Relaxed point defects in Sn2GeO6 (P321)

Each is one defect in a periodic cell, named by the atoms that it adds and removes. Nearby atoms may have rearranged, and its site needn't be the most stable one. Unless it was free, the lattice is the bulk crystal's, which may come from another functional.

Ge in place of one O atom (Ge10O53Sn18, charge +3, atomic moments summing to 0.8 μB), loosely relaxed in r2SCAN:
81
Lattice="8.6133 0 -4.6145 -4.3067 7.4594 -4.6145 4.3067 7.4594 4.6145" pbc="T T T"
Ge 4.305 7.442 -9.178
Sn 5.587 5.189 -6.937
Sn 1.709 7.402 -6.858
Sn 5.575 9.679 -6.933
O 5.553 3.389 -5.889
O 1.4 5.656 -5.868
O 7.104 10.608 -5.875
O 4.2 10.807 -5.872
O 7.341 5.737 -5.817
O 0.19 8.393 -5.79
O 5.684 8.129 -5.652
O 4.214 5.886 -5.637
O 2.98 8.331 -5.595
Sn 2.822 4.715 -4.661
Ge 8.388 4.741 -4.571
Ge 4.274 7.447 -4.582
Sn -1.194 7.496 -4.63
Sn 7.365 7.632 -4.62
Sn 7.069 12.186 -4.554
Sn 6.876 2.609 -4.533
Sn 2.697 10.129 -4.525
O 5.755 6.759 -3.595
O 8.466 1.542 -3.542
O 1.348 3.976 -3.497
O 8.612 6.351 -3.51
O 3.007 6.509 -3.533
O -2.853 6.777 -3.542
O 4.17 8.998 -3.542
O 7.319 14.007 -3.541
O 0.188 6.564 -3.416
O 5.545 11.479 -3.397
O 2.836 11.803 -3.373
O 5.631 1.661 -3.297
O 4.339 4.042 -3.349
O -1.353 9.126 -3.332
O 1.367 9.177 -3.292
O 7.232 9.153 -3.329
O 8.559 11.494 -3.338
Ge 0.054 4.923 -2.679
Sn 1.312 2.202 -2.319
Sn 5.555 5.277 -2.25
Sn 1.709 7.431 -2.272
Sn 10.392 7.484 -2.291
Sn 5.562 9.714 -2.261
Ge -0.019 9.95 -2.269
Ge 8.592 9.916 -2.287
Ge 4.288 12.425 -2.323
Sn 1.295 12.697 -2.263
Ge 4.326 2.486 -2.234
Ge 8.546 5.036 -1.931
O -0.014 3.484 -1.408
O 8.772 8.304 -1.278
O 4.198 10.851 -1.264
O 2.973 13.291 -1.258
O 2.874 3.124 -1.236
O 5.641 3.439 -1.25
O 1.267 5.606 -1.197
O 10.028 5.745 -1.241
O 0.156 8.367 -1.222
O 7.175 10.528 -1.21
O 1.212 10.889 -1.198
O 7.18 5.874 -1.112
O 1.398 0.697 -0.993
O 4.149 5.926 -1.021
O 5.711 8.151 -0.99
O 2.981 8.322 -1.007
O 11.623 8.364 -0.992
O -0.148 13.354 -1.004
Sn 2.869 4.711 0.002
Ge 4.296 7.487 0.045
Sn 2.683 10.137 -0.035
Sn 7.425 7.53 0.093
O 2.968 6.543 1.033
O 1.224 4.063 1.082
O 5.691 6.821 1.094
O 4.126 9.047 1.076
O 8.79 6.533 1.244
O 1.346 9.153 1.243
O 2.826 11.806 1.151
O 4.285 4.055 1.287
O 7.296 9.141 1.306

Ge in place of one O atom (Ge10O53Sn18, charge +5, atomic moments summing to 0.7 μB), loosely relaxed in r2SCAN:
81
Lattice="8.6133 0 -4.6145 -4.3067 7.4594 -4.6145 4.3067 7.4594 4.6145" pbc="T T T"
Sn 5.663 9.573 -7.054
Sn 1.774 7.44 -6.979
Sn 5.637 5.229 -6.878
O 1.437 5.72 -5.9
O 0.203 8.297 -5.9
O 7.126 10.547 -5.885
O 5.527 3.426 -5.804
O 7.301 5.808 -5.847
O 4.165 5.877 -5.651
O 5.692 8.164 -5.65
O 3.039 8.347 -5.699
Sn 6.991 2.65 -4.671
Sn 7.404 7.541 -4.68
Sn 2.779 4.705 -4.565
Ge 4.3 7.421 -4.61
Sn -1.149 7.453 -4.594
Sn 2.531 9.955 -4.558
Sn 7.273 12.112 -4.628
O 7.283 13.965 -3.657
O 8.426 1.555 -3.558
O 3.016 6.554 -3.573
O 5.771 6.778 -3.586
O 4.168 9.05 -3.641
O 5.524 11.57 -3.564
O 8.852 6.654 -3.522
O -2.887 6.806 -3.546
O 2.941 11.745 -3.489
O 5.661 1.693 -3.382
O 1.264 4.008 -3.396
O 0.185 6.508 -3.38
O -1.272 9.093 -3.369
O 7.266 9.153 -3.368
O 4.285 4.033 -3.322
O 7.182 4.235 -3.334
O 1.331 9.085 -3.294
O 8.636 11.501 -3.325
Ge 8.672 5.06 -2.826
Sn 5.578 9.664 -2.355
Sn 1.268 12.705 -2.361
Sn 1.258 2.241 -2.27
Ge 4.315 2.453 -2.28
Ge -0.005 4.943 -2.339
Sn 5.59 5.216 -2.323
Sn 10.383 7.491 -2.34
Ge 0.024 9.927 -2.254
Ge 8.605 9.945 -2.271
Sn 1.717 7.367 -2.239
Ge 4.303 12.422 -2.009
O -0.101 3.379 -1.261
O 9.896 5.526 -1.317
O 7.391 5.792 -1.299
O 8.795 8.344 -1.253
O 7.116 10.582 -1.274
O 4.251 10.796 -1.271
O 1.302 10.907 -1.268
O 2.92 13.268 -1.265
O 2.89 3.048 -1.206
O 5.612 3.404 -1.238
O 1.406 5.626 -1.245
O 0.199 8.397 -1.196
O 5.687 8.12 -1.082
O -0.119 13.347 -1.073
O 1.435 0.665 -1.012
O 4.214 5.882 -1.034
O 2.993 8.339 -1.016
O 11.627 8.305 -1.024
Sn 2.835 4.691 -0.058
Ge 8.555 4.935 -0.095
Ge 4.281 7.452 0.007
Sn 7.358 7.698 -0.016
Sn 2.706 10.147 0.043
Ge 0.02 14.896 0
O 5.765 6.772 0.975
O 8.681 6.401 1.063
O 3.019 6.487 1.056
O 4.165 8.996 1.053
O 1.293 3.935 1.154
O 4.31 4.01 1.244
O 2.855 11.803 1.218
O 1.382 9.213 1.297
O 7.248 9.175 1.289

Sn in place of one O atom (Ge9O53Sn19, charge +2), loosely relaxed in r2SCAN:
81
Lattice="8.6133 0 -4.6145 -4.3067 7.4594 -4.6145 4.3067 7.4594 4.6145" pbc="T T T"
Sn 5.592 5.201 -6.955
Sn 5.582 9.67 -6.974
Sn 1.719 7.382 -6.857
O 5.492 3.409 -5.922
O 1.394 5.656 -5.856
O 7.325 5.802 -5.875
O 7.131 10.587 -5.888
O 0.194 8.394 -5.787
O 4.202 5.883 -5.656
O 5.684 8.139 -5.657
O 4.3 10.708 -5.696
O 2.979 8.301 -5.582
Sn 7.394 7.702 -4.678
Sn 6.778 2.506 -4.62
Sn 2.825 4.716 -4.645
Ge 4.302 7.422 -4.588
Sn -1.19 7.484 -4.629
Sn 7.052 12.178 -4.586
Ge 8.594 14.89 -4.596
Sn 2.719 10.085 -4.511
Sn 8.207 4.724 -4.279
O 5.811 6.7 -3.634
O 8.733 6.657 -3.607
O -2.868 6.777 -3.571
O 7.308 13.993 -3.56
O 8.437 1.504 -3.539
O 1.345 4.002 -3.486
O 3.051 6.495 -3.525
O 4.177 8.94 -3.504
O 0.204 6.567 -3.43
O 5.554 11.488 -3.371
O 8.545 11.513 -3.37
O 2.846 11.778 -3.373
O 5.57 1.585 -3.331
O 4.382 4.05 -3.349
O -1.331 9.096 -3.336
O 1.383 9.167 -3.314
O 7.197 9.19 -3.347
Ge 0.056 4.951 -2.596
Sn 10.27 7.425 -2.364
Sn 1.306 2.238 -2.307
Sn 1.733 7.426 -2.28
Ge 8.564 9.938 -2.317
Ge -0.002 9.961 -2.299
Ge 4.287 12.425 -2.318
Sn 1.299 12.695 -2.285
Ge 4.348 2.483 -2.239
Sn 5.564 5.3 -2.23
Sn 5.549 9.72 -2.245
Ge 8.438 4.928 -1.743
O -0.026 3.468 -1.417
O 5.727 3.421 -1.312
O 1.352 5.639 -1.267
O 8.746 8.342 -1.266
O 0.195 8.415 -1.259
O 4.187 10.856 -1.259
O 2.968 13.297 -1.27
O 2.922 3.137 -1.249
O 9.979 5.714 -1.221
O 7.159 10.539 -1.208
O 1.232 10.896 -1.22
O 1.396 0.725 -0.986
O 4.172 5.942 -1.003
O 7.104 5.881 -0.985
O 5.71 8.156 -0.984
O 2.981 8.333 -0.993
O 11.568 8.284 -1.048
O -0.143 13.334 -1.023
Sn 2.869 4.727 -0.021
Sn 2.679 10.153 -0.009
Ge 4.294 7.506 0.072
Sn 7.428 7.57 0.116
O 1.364 3.941 1.047
O 2.984 6.534 1.042
O 5.687 6.865 1.137
O 4.137 9.072 1.067
O 2.839 11.83 1.149
O 4.324 4.048 1.236
O 8.776 6.528 1.25
O 1.341 9.188 1.25
O 7.285 9.177 1.308

Sn in place of one O atom (Ge9O53Sn19, charge +4), loosely relaxed in r2SCAN:
81
Lattice="8.6133 0 -4.6145 -4.3067 7.4594 -4.6145 4.3067 7.4594 4.6145" pbc="T T T"
Ge 4.32 7.432 -9.203
Sn 5.584 5.236 -6.94
Sn 1.711 7.387 -6.853
Sn 5.575 9.657 -6.939
O 5.547 3.419 -5.864
O 1.396 5.648 -5.879
O 7.303 5.854 -5.902
O 4.164 10.812 -5.922
O 0.194 8.401 -5.784
O 7.113 10.585 -5.848
O 4.193 5.892 -5.641
O 5.67 8.15 -5.63
O 2.982 8.342 -5.606
Sn 2.812 4.717 -4.656
Sn 6.788 2.457 -4.621
Ge 4.267 7.443 -4.583
Sn -1.187 7.492 -4.634
Sn 7.362 7.669 -4.621
Sn 8.243 4.717 -4.492
Sn 2.676 10.116 -4.529
Sn 7.125 12.169 -4.528
O 8.463 1.593 -3.615
O 5.78 6.702 -3.628
O 1.338 3.978 -3.484
O 3.023 6.5 -3.523
O -2.854 6.823 -3.54
O 4.17 8.993 -3.545
O 7.35 14.019 -3.529
O 4.334 4.03 -3.353
O 8.665 6.445 -3.359
O 0.211 6.563 -3.441
O 5.551 11.479 -3.415
O 2.845 11.797 -3.401
O 5.614 1.639 -3.282
O -1.352 9.13 -3.332
O 1.362 9.169 -3.289
O 7.234 9.156 -3.308
O 8.583 11.494 -3.311
Ge 0.033 4.931 -2.685
Sn 10.352 7.475 -2.36
Sn 1.298 2.201 -2.328
Sn 5.507 5.279 -2.256
Sn 1.71 7.421 -2.273
Sn 5.554 9.719 -2.26
Ge -0.018 9.949 -2.264
Ge 8.588 9.928 -2.268
Ge 4.29 12.423 -2.339
Sn 1.311 12.688 -2.276
Ge 4.309 2.482 -2.223
Ge 8.703 5.043 -1.792
O -0.101 3.413 -1.448
O 5.641 3.449 -1.276
O 4.194 10.853 -1.273
O 2.982 13.294 -1.275
O 2.851 3.13 -1.219
O 1.269 5.591 -1.201
O 7.206 5.805 -1.208
O 8.806 8.34 -1.23
O 0.171 8.369 -1.207
O 7.167 10.529 -1.203
O 1.217 10.887 -1.204
O 10.114 5.812 -1.135
O 11.627 8.291 -1.055
O 1.407 0.692 -1.015
O 4.135 5.926 -1.017
O 5.724 8.115 -1.028
O 2.978 8.32 -1.007
O -0.104 13.326 -0.99
Sn 2.871 4.712 0.023
Ge 4.301 7.49 0.035
Sn 2.683 10.144 -0.036
Sn 7.424 7.528 0.075
O 2.984 6.535 1.028
O 4.137 9.046 1.045
O 5.708 6.802 1.058
O 2.805 11.826 1.134
O 8.781 6.53 1.222
O 4.297 4.047 1.278
O 1.265 4.118 1.268
O 7.288 9.139 1.307
O 1.34 9.182 1.254

Sn in place of one O atom (Ge9O53Sn19, charge +6), loosely relaxed in r2SCAN:
81
Lattice="8.6133 0 -4.6145 -4.3067 7.4594 -4.6145 4.3067 7.4594 4.6145" pbc="T T T"
Sn 5.673 9.505 -7.132
Sn 1.785 7.458 -7
Sn 5.642 5.236 -6.869
O 7.085 10.53 -5.894
O 5.513 3.43 -5.795
O 1.483 5.769 -5.833
O 7.3 5.807 -5.833
O 0.251 8.341 -5.849
O 4.163 5.886 -5.653
O 5.675 8.179 -5.663
O 3.045 8.367 -5.724
Sn 6.975 2.632 -4.69
Sn 7.375 7.562 -4.685
Ge 4.286 7.436 -4.618
Sn -1.136 7.456 -4.596
Sn 7.334 12.079 -4.641
Sn 2.808 4.7 -4.545
Sn 2.396 9.866 -4.54
O 4.154 9.097 -3.688
O 7.258 13.946 -3.696
O 8.394 1.529 -3.57
O 3.019 6.572 -3.561
O 8.879 6.691 -3.59
O 5.758 6.804 -3.599
O -2.889 6.825 -3.538
O 2.864 11.637 -3.535
O 5.584 11.575 -3.493
O 5.649 1.705 -3.391
O 1.264 4.011 -3.396
O 0.178 6.499 -3.369
O -1.241 9.088 -3.385
O 7.264 9.164 -3.366
O 4.302 4.041 -3.317
O 7.19 4.208 -3.341
O 8.652 11.496 -3.31
O 1.292 9.028 -3.228
Ge 8.688 5.076 -2.994
Sn 10.39 7.483 -2.361
Sn 5.568 9.665 -2.373
Sn 1.287 12.68 -2.386
Sn 1.25 2.251 -2.254
Ge 4.326 2.47 -2.269
Ge -0.014 4.936 -2.341
Sn 5.589 5.244 -2.344
Ge 8.603 9.943 -2.261
Sn 1.709 7.33 -2.195
Ge 0.011 9.917 -2.215
Ge 4.361 12.439 -1.847
O 9.928 5.471 -1.444
O 7.377 5.841 -1.427
O -0.119 3.374 -1.262
O 5.638 3.422 -1.253
O 8.803 8.327 -1.252
O 4.246 10.782 -1.258
O 2.9 3.048 -1.198
O 1.403 5.591 -1.227
O 0.188 8.395 -1.168
O 7.114 10.558 -1.247
O 1.287 10.904 -1.245
O 2.912 13.247 -1.243
O 5.669 8.126 -1.098
O -0.09 13.331 -1.087
O 1.445 0.666 -1.009
O 4.219 5.88 -1.038
O 2.988 8.332 -1.004
O 11.629 8.289 -1.044
Sn 2.863 4.68 -0.056
Sn 8.556 5.042 -0.047
Ge 4.284 7.446 0.009
Sn 7.333 7.801 -0.014
Ge 0.019 14.878 -0.022
Sn 2.696 10.131 0.061
O 5.796 6.76 0.954
O 1.289 3.883 1.103
O 3.037 6.47 1.059
O 4.176 8.987 1.056
O 4.317 3.979 1.248
O 8.657 6.554 1.213
O 2.849 11.8 1.218
O 1.38 9.213 1.311
O 7.244 9.219 1.316

Sn in place of one O atom (Ge9O53Sn19, charge +3, atomic moments summing to 0.9 μB), loosely relaxed in r2SCAN:
81
Lattice="8.6133 0 -4.6145 -4.3067 7.4594 -4.6145 4.3067 7.4594 4.6145" pbc="T T T"
Sn 5.589 9.656 -6.977
Sn 5.587 5.223 -6.943
Sn 1.716 7.388 -6.868
O 5.52 3.42 -5.881
O 1.389 5.659 -5.869
O 7.318 5.815 -5.879
O 7.129 10.578 -5.873
O 0.199 8.399 -5.796
O 4.256 10.716 -5.767
O 5.676 8.139 -5.656
O 4.191 5.885 -5.648
O 2.976 8.311 -5.594
Sn 6.803 2.469 -4.65
Sn 7.38 7.705 -4.656
Sn 2.802 4.72 -4.647
Ge 4.285 7.431 -4.589
Sn -1.18 7.484 -4.635
Sn 7.087 12.166 -4.564
Ge 8.61 14.88 -4.602
Sn 2.691 10.086 -4.517
Sn 8.244 4.751 -4.336
O 8.442 1.545 -3.586
O 5.797 6.707 -3.637
O -2.862 6.8 -3.56
O 7.325 14 -3.555
O 1.326 3.996 -3.466
O 3.04 6.495 -3.518
O 8.698 6.624 -3.53
O 4.173 8.96 -3.522
O 4.349 4.044 -3.357
O 0.205 6.563 -3.427
O 5.555 11.487 -3.392
O 2.85 11.788 -3.399
O 5.604 1.622 -3.319
O -1.329 9.104 -3.341
O 1.375 9.158 -3.303
O 7.211 9.189 -3.328
O 8.564 11.507 -3.338
Ge 0.035 4.95 -2.604
Sn 10.284 7.437 -2.372
Sn 1.304 2.228 -2.307
Sn 5.518 5.297 -2.257
Sn 1.724 7.417 -2.266
Sn 5.548 9.721 -2.252
Ge 8.575 9.939 -2.288
Ge -0.002 9.953 -2.285
Ge 4.289 12.425 -2.331
Sn 1.308 12.688 -2.287
Ge 4.336 2.485 -2.242
Ge 8.525 4.945 -1.723
O -0.072 3.44 -1.388
O 5.699 3.441 -1.309
O 4.188 10.858 -1.267
O 2.974 13.294 -1.276
O 2.899 3.133 -1.241
O 1.313 5.616 -1.23
O 10.022 5.735 -1.199
O 8.772 8.348 -1.243
O 0.188 8.399 -1.239
O 7.159 10.54 -1.201
O 1.234 10.892 -1.217
O 7.131 5.868 -1.099
O 11.592 8.266 -1.066
O 1.403 0.709 -0.998
O 4.153 5.939 -1.007
O 5.71 8.142 -1.001
O 2.977 8.33 -0.99
O -0.124 13.32 -1.012
Sn 2.879 4.714 -0.002
Sn 2.683 10.155 -0.013
Ge 4.293 7.502 0.064
Sn 7.42 7.56 0.098
O 2.985 6.531 1.042
O 1.356 3.995 1.123
O 5.698 6.837 1.101
O 4.141 9.067 1.064
O 4.327 4.039 1.247
O 8.775 6.531 1.228
O 2.824 11.827 1.158
O 1.346 9.196 1.265
O 7.285 9.165 1.306

Sn in place of one O atom (Ge9O53Sn19, charge +5, atomic moments summing to 0.7 μB), loosely relaxed in r2SCAN:
81
Lattice="8.6133 0 -4.6145 -4.3067 7.4594 -4.6145 4.3067 7.4594 4.6145" pbc="T T T"
Sn 5.649 9.586 -7.064
Sn 1.75 7.425 -6.995
Sn 5.643 5.232 -6.866
O 1.433 5.734 -5.868
O 0.222 8.323 -5.871
O 7.097 10.56 -5.87
O 5.53 3.429 -5.794
O 7.303 5.814 -5.838
O 5.668 8.181 -5.662
O 3.017 8.332 -5.709
O 4.163 5.879 -5.648
Sn 6.992 2.641 -4.679
Sn 7.374 7.569 -4.686
Sn 2.777 4.709 -4.566
Ge -4.277 7.444 -4.612
Ge 4.282 7.431 -4.616
Sn -1.145 7.458 -4.584
Sn 2.446 9.889 -4.551
Sn 7.32 12.119 -4.615
O 4.154 9.072 -3.655
O 7.289 13.967 -3.66
O 8.416 1.557 -3.555
O 3.008 6.564 -3.565
O 8.875 6.705 -3.593
O 5.751 6.801 -3.604
O -2.885 6.808 -3.54
O 5.612 11.541 -3.475
O 5.664 1.695 -3.38
O 1.269 4.007 -3.392
O 7.187 4.244 -3.363
O 0.182 6.507 -3.365
O -1.282 9.097 -3.356
O 7.267 9.151 -3.351
O 2.869 11.663 -3.402
O 4.288 4.035 -3.328
O 1.288 9.053 -3.261
O 8.651 11.498 -3.305
Ge 8.691 5.1 -2.96
Sn 5.585 5.236 -2.353
Sn 1.275 12.695 -2.355
Sn 1.265 2.239 -2.274
Ge 4.317 2.457 -2.289
Ge -0.007 4.937 -2.339
Sn 10.401 7.492 -2.348
Sn 5.576 9.668 -2.343
Ge 8.609 9.94 -2.254
Sn 1.709 7.353 -2.208
Ge 0.003 9.928 -2.228
Ge 4.305 12.436 -1.989
O 9.964 5.563 -1.444
O 7.353 5.878 -1.409
O -0.103 3.373 -1.27
O 2.901 3.048 -1.211
O 5.621 3.42 -1.246
O 1.409 5.607 -1.238
O 8.814 8.339 -1.244
O 0.186 8.405 -1.179
O 7.128 10.569 -1.248
O 4.258 10.807 -1.246
O 1.266 10.908 -1.231
O 2.915 13.271 -1.245
O 5.691 8.128 -1.072
O -0.102 13.358 -1.073
O 1.444 0.676 -1.001
O 4.219 5.886 -1.048
O 2.996 8.344 -1.017
O 11.641 8.304 -1.027
Sn 8.54 4.77 -0.186
Sn 2.862 4.689 -0.066
Ge 4.292 7.454 0.004
Sn 7.373 7.68 -0.017
Sn 2.707 10.149 0.048
O 3.036 6.49 1.041
O 5.776 6.753 0.966
O 1.294 3.922 1.097
O 8.688 6.395 1.114
O 4.169 8.991 1.056
O 2.855 11.805 1.222
O 4.303 4 1.258
O 1.393 9.22 1.31
O 7.256 9.157 1.294
